Relaxed surfaces of Mn5Sc3Ti4O16 (P2/m)

Miller indices refer to the conventional cell with roughly a = 6.2 Å, b = 6.0 Å, c = 8.7 Å, beta = 90.2°. A slab's termination, or an adsorbate's site, needn't be the most stable one. Unless it was free, the lattice is the bulk crystal's, which may come from another functional.

A (110) slab (15 Mn, 48 O, 9 Sc and 12 Ti atoms, net moment 8 μB), relaxed in r2SCAN with the first 30 atoms held:
84
Lattice="8.6617 0 0 -0.0347 8.6865 0 0 0 27.9066" pbc="T T F"
Mn 3.367 3.235 11.777
Mn 7.707 7.568 11.803
O 0.038 2.234 12.733
O 6.736 4.167 12.792
Ti 2.383 6.525 12.843
O 4.39 6.484 12.77
O 2.339 8.492 12.789
O 6.657 0.162 12.941
Ti 6.612 2.128 12.887
Sc 0.167 4.327 12.865
O 2.259 4.487 12.938
Mn 4.48 8.67 12.865
O 4.605 2.17 12.96
O 0.296 6.419 12.997
Mn 1.288 1.086 13.927
Mn 5.629 5.418 13.953
O 6.662 2.089 14.931
O 2.3 6.426 14.917
O 4.681 0.154 15.002
Ti 4.618 2.12 14.968
Sc 2.424 4.318 15.029
O 0.328 4.479 14.953
Sc 6.738 8.662 15.029
O 2.549 2.211 15.14
O 4.52 4.158 15.104
Ti 0.231 6.517 15.089
O 6.848 6.548 15.127
O 0.167 8.483 15.055
Mn 7.882 3.219 16.104
Mn 3.56 7.551 16.13
Mn 7.715 3.402 7.419
O 2.277 4.141 8.469
O 8.408 6.512 8.537
O 6.581 8.446 8.517
Mn -0.017 8.646 8.488
O 2.031 0.353 8.619
O 4.145 2.31 8.61
Sc 4.299 4.346 8.576
O 6.445 4.493 8.607
O 0.094 2.216 8.682
Ti 2.206 2.219 8.754
O 4.619 6.369 8.754
Ti 6.56 6.63 8.787
Mn 5.429 1.043 9.478
Mn 1.109 5.41 9.492
O 4.478 4.476 10.619
Sc 2.218 8.619 10.622
O 0.155 0.163 10.668
Ti 0.071 2.111 10.65
O 2.122 2.08 10.679
Sc 6.578 4.247 10.683
O 6.467 6.419 10.665
Ti 4.355 6.519 10.739
O 4.311 8.469 10.721
O 6.689 2.192 10.815
O 0.008 4.153 10.775
O 2.326 6.537 10.787
O 4.542 2.188 17.075
O 2.582 4.119 17.132
O 0.258 6.404 17.087
O 6.837 8.476 17.129
O 0.459 2.073 17.211
Ti 2.486 2.124 17.237
Sc 4.68 4.231 17.247
O 4.796 6.37 17.236
Ti 6.904 6.518 17.193
Mn 0.321 8.557 17.217
O 2.488 0.112 17.281
O 6.78 4.445 17.298
Mn 5.773 1.062 18.35
Mn 1.489 5.344 18.424
Ti 0.4 2.191 19.096
Ti 4.692 6.533 19.134
O 2.367 1.965 19.189
O 6.84 6.432 19.218
O 7.098 2.24 19.308
Sc 6.934 4.269 19.327
O 4.905 4.625 19.276
O 2.784 6.584 19.311
Sc 2.575 8.628 19.298
O 0.471 0.162 19.4
O 0.319 4.045 19.433
O 4.64 8.426 19.42
Mn 7.756 7.785 20.463

A (110) slab (15 Mn, 48 O, 9 Sc and 12 Ti atoms, net moment 8 μB), relaxed in r2SCAN with the first 28 atoms held:
84
Lattice="8.6617 0 0 -0.0347 8.6865 0 0 0 26.9166" pbc="T T F"
Mn 7.513 3.252 11.777
Mn 3.192 7.584 11.803
O 4.185 2.25 12.733
O 2.221 4.183 12.792
Ti 6.53 6.542 12.843
O 8.537 6.5 12.77
O 6.485 8.508 12.789
Mn 0 0 12.865
O 2.142 0.178 12.941
Ti 2.097 2.145 12.887
Sc 4.313 4.343 12.865
O 6.406 4.503 12.938
O 0.09 2.186 12.96
O 4.442 6.436 12.997
Mn 5.435 1.102 13.927
Mn 1.114 5.435 13.953
O 2.147 2.106 14.931
O 6.447 6.443 14.917
O 0.166 0.17 15.002
Ti 0.103 2.137 14.968
Sc 6.571 4.335 15.029
O 4.475 4.495 14.953
Sc 2.223 8.678 15.029
O 6.695 2.227 15.14
O 0.005 4.174 15.104
Ti 4.377 6.533 15.089
O 2.333 6.564 15.127
O 4.314 8.499 15.055
Mn 3.14 3.347 7.428
Mn 7.679 7.873 7.511
O 6.409 4.132 8.469
O 3.908 6.569 8.519
O 1.989 8.464 8.465
Mn 4.103 8.674 8.51
O 6.303 0.243 8.574
O 4.281 2.152 8.629
O 8.29 2.297 8.551
Sc 8.448 4.336 8.565
O 1.906 4.539 8.59
Ti 6.347 2.249 8.744
O 8.634 6.444 8.683
Ti 2.075 6.642 8.762
Mn 0.951 1.103 9.532
Mn 5.246 5.428 9.508
O 4.305 0.174 10.644
Ti 4.224 2.135 10.648
O 8.614 4.461 10.575
O 1.953 6.435 10.636
O 6.268 2.1 10.659
Sc 2.046 4.286 10.698
O 8.45 8.547 10.71
Sc 6.373 8.627 10.688
O 2.186 2.217 10.797
O 4.146 4.167 10.753
O 6.416 6.544 10.784
Ti 8.479 6.539 10.776
Mn 3.32 3.273 16.082
Mn 7.63 7.615 16.067
O 0.05 2.194 17.061
O 6.718 4.209 17.095
O 4.374 6.463 17.127
O 2.323 8.481 17.109
O 4.582 2.153 17.226
Ti 6.69 2.154 17.21
O 0.239 6.446 17.22
Ti 2.413 6.542 17.196
O 6.603 0.11 17.29
Sc 0.12 4.252 17.252
O 2.238 4.514 17.265
Mn 4.46 8.616 17.278
Mn 1.268 1.017 18.384
Mn 5.617 5.338 18.464
O 6.486 2.108 19.061
Ti 4.425 2.193 19.081
O 2.151 6.452 19.109
Ti 0.132 6.585 19.073
O 2.533 2.326 19.216
Sc 6.687 0.007 19.299
Sc 2.39 4.394 19.309
O 0.317 4.67 19.269
O 6.9 6.636 19.3
O 4.655 0.368 19.416
O 0.061 8.46 19.426
O 4.41 4.091 19.488

A (101) slab (15 Mn, 48 O, 9 Sc and 12 Ti atoms, net moment 10 μB), relaxed in r2SCAN with the first 34 atoms held:
84
Lattice="5.9931 0 0 0 10.7315 0 0 0 30.0856" pbc="T T F"
Mn 2.997 1.839 11.868
Mn 0 7.235 11.892
Mn 0 3.672 12.512
Sc 2.997 9.038 12.512
Mn 0 0.109 13.131
Mn 2.997 5.506 13.155
O 2.997 1.949 13.945
O 0 1.976 13.897
O 1.428 4.466 13.91
O 4.566 4.466 13.91
O 0 7.309 13.926
O 2.997 7.448 13.886
O 1.601 9.825 13.869
O 4.392 9.825 13.869
Sc 2.997 0.143 15.043
Ti 1.441 2.831 15.005
Ti 4.552 2.831 15.005
Sc 0 5.508 15.043
Ti 1.441 8.186 15.081
Ti 4.552 8.186 15.081
O 2.997 9.067 16.141
O 1.601 1.192 16.216
O 4.392 1.192 16.216
O 2.997 3.568 16.2
O 0 3.707 16.16
O 1.428 6.55 16.175
O 4.566 6.55 16.175
O 0 9.041 16.189
Mn 2.997 5.511 16.93
Mn 0 0.176 16.954
Sc 2.997 1.979 17.574
Mn 0 7.344 17.574
Mn 0 3.782 18.193
Mn 2.997 9.178 18.217
Mn 0 0.128 7.404
Mn 0 7.253 8.4
Mn 2.997 1.895 8.491
O 0 9.188 8.743
O 1.39 0.823 8.837
O 4.603 0.823 8.837
O 1.517 6.192 8.937
O 4.476 6.192 8.937
O 0 3.728 9.042
O 2.997 3.774 8.983
O 2.997 9.094 9.016
Ti 1.497 4.588 9.941
Ti 4.496 4.588 9.941
Sc 2.997 7.234 9.861
Sc 0 1.917 10.042
Ti 1.467 9.903 9.955
Ti 4.526 9.903 9.955
O 0 0.068 11.092
O 1.444 2.9 11.144
O 4.55 2.9 11.144
O 0 5.322 11.144
O 2.997 5.439 11.081
O 1.577 8.286 11.148
O 4.417 8.286 11.148
O 2.997 10.654 11.15
O 2.997 0.394 18.915
O 1.61 2.782 18.901
O 4.383 2.782 18.901
O 0 5.634 18.946
O 0 0.279 19.041
O 2.997 5.615 18.995
O 1.425 8.128 18.956
O 4.568 8.128 18.956
Ti 1.406 6.523 20.017
Ti 4.587 6.523 20.017
Sc 2.997 3.788 20.069
Ti 1.478 1.102 20.223
Ti 4.515 1.102 20.223
Sc 0 9.199 20.226
O 0 2.029 21.099
O 2.997 1.992 21.075
O 0 7.354 21.109
O 1.52 10.214 21.143
O 4.473 10.214 21.143
O 2.997 7.218 21.218
O 1.62 4.89 21.321
O 4.374 4.89 21.321
Mn 2.997 9.176 22.017
Mn 0 3.8 22.119
Sc 2.997 5.745 22.472

A (001) slab (10 Mn, 32 O, 6 Sc and 8 Ti atoms, net moment 6 μB), relaxed in r2SCAN with the first 28 atoms held:
56
Lattice="5.9931 0 0 0 6.2536 0 0 0 31.2751" pbc="T T F"
Mn 2.997 1.598 11.782
O 1.428 4.655 12.71
O 4.566 4.655 12.71
Mn 0 0 12.889
Sc 0 3.127 12.889
O 1.428 1.598 13.067
O 4.566 1.598 13.067
Mn 2.997 4.656 13.995
Ti 1.441 1.524 15.034
Ti 4.552 1.524 15.034
O 0 2.974 15.002
O 0 0.125 15.075
O 2.997 0.148 15.125
O 2.997 2.924 15.139
Mn 0 4.663 16.136
O 1.601 1.542 17.072
O 4.392 1.542 17.072
Sc 2.997 3.103 17.232
Sc 2.997 6.23 17.232
O 1.601 4.664 17.392
O 4.392 4.664 17.392
Mn 0 1.543 18.328
O 2.997 3.281 19.325
O 2.997 6.057 19.339
Ti 1.441 4.682 19.43
Ti 4.552 4.682 19.43
O 0 6.081 19.389
O 0 3.232 19.462
Mn 0 4.8 7.465
O 1.663 1.587 8.473
O 4.33 1.587 8.473
Sc 2.997 0.102 8.641
Sc 2.997 3.079 8.645
O 1.602 4.713 8.698
O 4.392 4.713 8.698
Mn 0 1.601 9.558
O 2.997 3.337 10.646
Ti 1.415 4.732 10.742
Ti 4.578 4.732 10.742
O 0 6.135 10.698
O 2.997 6.1 10.66
O 0 3.283 10.776
Mn 2.997 1.549 20.398
O 1.448 4.605 21.388
O 4.545 4.605 21.388
Sc 0 3.114 21.61
Mn 0 6.157 21.64
O 1.415 1.534 21.651
O 4.578 1.534 21.651
Mn 2.997 4.581 22.8
Ti 1.516 1.458 23.548
Ti 4.477 1.458 23.548
O 0 2.755 23.607
O 2.997 0.183 23.673
O 0 0.266 23.744
O 2.997 2.752 23.741

A (011) slab (15 Mn, 48 O, 9 Sc and 12 Ti atoms, net moment 9.4 μB), relaxed in r2SCAN:
84
Lattice="6.2536 0 0 -0.0481 10.5532 0 0 0 29.5743" pbc="T T F"
Ti 4.625 9.446 7.679
Mn 1.518 7.927 7.773
O 4.558 0.648 8.341
Mn 4.64 2.606 8.313
O 6.096 8.796 8.617
O 3.158 8.827 8.692
O 0.034 3.487 8.823
O 2.989 3.495 8.813
O 1.515 6.259 8.799
O 1.527 1.041 8.897
O 4.644 6.346 8.871
Ti 1.514 2.706 9.682
Sc -0.005 5.37 9.72
Sc 3.043 5.37 9.723
Mn 6.248 0.028 9.869
Sc 3.041 0.056 9.872
Ti 4.647 7.932 9.899
O 1.522 4.409 10.858
O 4.599 9.693 10.903
O 2.929 1.77 11.076
O 4.641 4.668 11.11
O 3.285 7.02 11.118
O 6.014 7.031 11.125
O 1.532 9.885 11.125
O 0.201 1.816 11.155
Mn 4.663 2.714 11.661
Mn 1.528 7.936 11.685
Ti 1.509 0.962 12.305
Ti 4.67 6.154 12.346
Mn 1.534 4.479 12.869
Mn 4.6 9.736 12.931
O 6.068 5.371 13.539
O 4.606 7.794 13.517
O 0.14 0.137 13.592
O 2.913 0.173 13.57
O 1.546 2.568 13.589
O 3.233 5.415 13.589
O 4.664 2.813 13.724
O 1.554 8.132 13.724
Sc 3.103 1.873 14.787
Sc 6.23 1.873 14.787
Ti 4.683 4.552 14.766
Sc 3.079 7.15 14.787
Mn 6.206 7.15 14.787
Ti 1.474 9.748 14.809
O 4.603 6.167 15.85
O 1.541 0.933 15.85
O 4.66 1.179 15.985
O 3.292 3.573 16.004
O 6.066 3.609 15.983
O 0.09 8.929 16.035
O 2.925 8.884 15.985
O 1.551 6.505 16.058
Mn 1.557 4.564 16.643
Mn 4.623 9.82 16.705
Ti 1.487 8.146 17.228
Ti 4.696 2.785 17.269
Mn 1.543 1.033 17.913
Mn 4.629 6.363 17.89
O 6.005 1.93 18.419
O 4.625 4.415 18.449
O 0.143 7.268 18.449
O 3.276 1.976 18.499
O 2.872 7.28 18.456
O 1.516 9.631 18.464
O 1.558 4.606 18.671
O 4.635 9.891 18.716
Sc 3.165 3.69 19.702
Mn 6.211 3.719 19.705
Ti 1.51 6.368 19.675
Ti 4.692 1.041 19.892
Sc 3.115 8.93 19.851
Sc 6.163 8.93 19.854
O 4.678 2.706 20.677
O 1.513 7.953 20.703
O 3.217 0.252 20.761
O 6.171 0.259 20.751
O 4.642 8.041 20.775
O 3 5.472 20.882
O 0.061 5.504 20.957
O 1.648 3.098 21.234
Mn 1.566 1.141 21.262
Mn 4.639 6.373 21.801
Ti 1.532 4.854 21.895
